Relaxed crystal structures

PtSnSb2 (Immm), relaxed in r2SCAN+rVV10:
{"group": "Immm", "cell": {"a": 9.53, "b": 9.353, "c": 9.315}, "sites": [["Pt", "8k", 0.25, 0.25, 0.25], ["Sn", "8l", 0, 0.3434, 0.1513], ["Sb", "8m", 0.1534, 0, 0.3386], ["Sb", "8n", 0.3423, 0.1535, 0]]}

PtSnSb2 (P-1), relaxed in r2SCAN+rVV10:
{"group": "P-1", "cell": {"a": 8.129, "b": 8.123, "c": 8.143, "alpha": 109.31, "beta": 109.27, "gamma": 110.01}, "sites": [["Pt", "1h", 0.5, 0.5, 0.5], ["Pt", "1d", 0.5, 0, 0], ["Pt", "1c", 0, 0.5, 0], ["Pt", "1b", 0, 0, 0.5], ["Sn", "2i", 0.4906, 0.1526, 0.3389], ["Sb", "2i", 0.1947, 0.8465, 0.3467], ["Sn", "2i", 0.3386, 0.4907, 0.1536], ["Sb", "2i", 0.3455, 0.1939, 0.8498], ["Sb", "2i", 0.1565, 0.3426, 0.4945], ["Sb", "2i", 0.8465, 0.3401, 0.1862]]}

RuPtSb6 (C2/m), relaxed in r2SCAN+rVV10:
{"group": "C2/m", "cell": {"a": 13.208, "b": 9.325, "c": 9.321, "beta": 135.06}, "sites": [["Pt", "4e", 0.25, 0.25, 0], ["Ru", "4f", 0.25, 0.25, 0.5], ["Sb", "8j", 0.1533, 0.3403, 0.1575], ["Sb", "8j", -0.0047, 0.1536, 0.6549], ["Sb", "4i", 0.3473, 0, 0.1959], ["Sb", "4i", 0.332, 0, 0.4874]]}

MoPt3Sb12 (R-3), relaxed in r2SCAN+rVV10:
{"group": "R-3", "cell": {"a": 13.382, "c": 8.085}, "sites": [["Mo", "3b", 0, 0, 0.5], ["Pt", "9d", 0.5, 0, 0.5], ["Sb", "18f", 0.1614, 0.9885, 0.3284], ["Sb", "18f", 0.0635, 0.7828, 0.1294]]}

Lu2Pt2BiSb (I-42d), relaxed in r2SCAN+rVV10:
{"group": "I-42d", "cell": {"a": 6.528, "c": 13.057}, "sites": [["Sb", "4a", 0, 0, 0], ["Bi", "4b", 0, 0, 0.5], ["Lu", "8c", 0, 0, 0.2506], ["Pt", "8d", 0.2385, 0.25, 0.125]]}

Lu2PtTe2 (R-3m), relaxed in r2SCAN+rVV10:
{"group": "R-3m", "cell": {"a": 4.213, "c": 28.468}, "sites": [["Pt", "3a", 0, 0, 0], ["Lu", "6c", 0, 0, 0.3873], ["Te", "6c", 0, 0, 0.2224]]}

PtSb2Te5 (P-3m1), relaxed in r2SCAN+rVV10:
{"group": "P-3m1", "cell": {"a": 4.139, "c": 16.167}, "sites": [["Te", "1a", 0, 0, 0], ["Sb", "2d", "1/3", "2/3", 0.1265], ["Te", "2d", "2/3", "1/3", 0.2356], ["Te", "2d", "1/3", "2/3", 0.4185], ["Pt", "1b", 0, 0, 0.5]]}

PtSb2Se5 (R-3m), relaxed in HSEsol:
{"group": "R-3m", "cell": {"a": 3.848, "c": 46.15}, "sites": [["Se", "3a", 0, 0, 0], ["Se", "6c", 0, 0, 0.1407], ["Se", "6c", 0, 0, 0.2572], ["Sb", "6c", 0, 0, 0.375], ["Pt", "3b", 0, 0, 0.5]]}

PtSb2Te5 (R-3m), relaxed in r2SCAN+rVV10:
{"group": "R-3m", "cell": {"a": 4.13, "c": 48.993}, "sites": [["Te", "3a", 0, 0, 0], ["Te", "6c", 0, 0, 0.1396], ["Te", "6c", 0, 0, 0.4111], ["Sb", "6c", 0, 0, 0.2915], ["Pt", "3b", 0, 0, 0.5]]}
